Relaxed structures: Fm-3m Rh(100) on Pm-3m TbMg(100)

2 cells of Rh(100) on 1 of TbMg(100), with [010] along [010]; the film is strained by −0.2% and −0.2% in the plane and +0.2% along its normal. The learned potential PET-MAD placed the film on the substrate, for up to three pairs of terminations. DFT then relaxed up to 6 Å on each side of the interface, with the rest of the substrate held and the rest of the film rigid, and the same atoms of each slab alone.

The interface (Mg4Rh14Tb4), relaxed in r2SCAN+rVV10:
22
Lattice="3.7885 0 0 0 3.7885 0 0 0 40.32" pbc="T T F"
Mg 1.894 1.894 6.755
Tb 3.786 3.788 8.708
Mg 1.896 1.894 10.624
Tb 0 0 12.505
Mg 1.894 1.894 14.399
Tb 3.787 0.001 16.278
Mg 1.891 1.896 18.112
Tb 3.782 0.004 20.253
Rh 1.882 0.01 22.278
Rh 3.776 1.903 22.278
Rh 1.882 1.904 24.133
Rh 3.776 0.009 24.201
Rh 1.881 0.01 26.056
Rh 3.776 1.904 26.057
Rh 3.776 0.01 27.952
Rh 1.882 1.904 27.952
Rh 1.881 0.01 29.848
Rh 3.775 1.904 29.848
Rh 3.775 0.009 31.744
Rh 1.881 1.903 31.744
Rh 1.883 0.009 33.555
Rh 3.778 1.903 33.555

The strained slab of Fm-3m Rh(100) alone (Rh14), relaxed in r2SCAN+rVV10:
14
Lattice="3.7885 0 0 0 3.7885 0 0 0 25.6" pbc="T T F"
Rh 1.882 0.011 7.184
Rh 3.776 1.905 7.184
Rh 3.776 0.011 9.01
Rh 1.882 1.905 9.01
Rh 1.882 0.011 10.91
Rh 3.776 1.905 10.91
Rh 3.776 0.011 12.8
Rh 1.882 1.906 12.8
Rh 1.881 0.012 14.696
Rh 3.776 1.906 14.696
Rh 3.776 0.01 16.591
Rh 1.881 1.904 16.591
Rh 1.884 0.011 18.403
Rh 3.778 1.905 18.403

The interface (Mg4Rh14Tb4), relaxed in r2SCAN+rVV10:
22
Lattice="3.7885 0 0 0 3.7885 0 0 0 40.32" pbc="T T F"
Tb 3.786 0.002 7.387
Mg 1.894 1.897 9.226
Tb 3.785 0.003 11.129
Mg 1.894 1.894 13.03
Tb 0 0 14.924
Mg 1.894 1.894 16.867
Tb 3.787 3.787 18.839
Mg 1.893 1.893 20.032
Rh 3.787 1.893 21.699
Rh 1.892 3.787 21.699
Rh 1.892 1.893 23.564
Rh 3.786 3.787 23.557
Rh 3.786 1.893 25.457
Rh 1.892 3.787 25.457
Rh 1.892 1.893 27.352
Rh 3.787 3.787 27.352
Rh 3.786 1.893 29.249
Rh 1.892 3.787 29.249
Rh 1.891 1.892 31.144
Rh 3.786 3.786 31.144
Rh 0 1.892 32.956
Rh 1.894 3.786 32.956
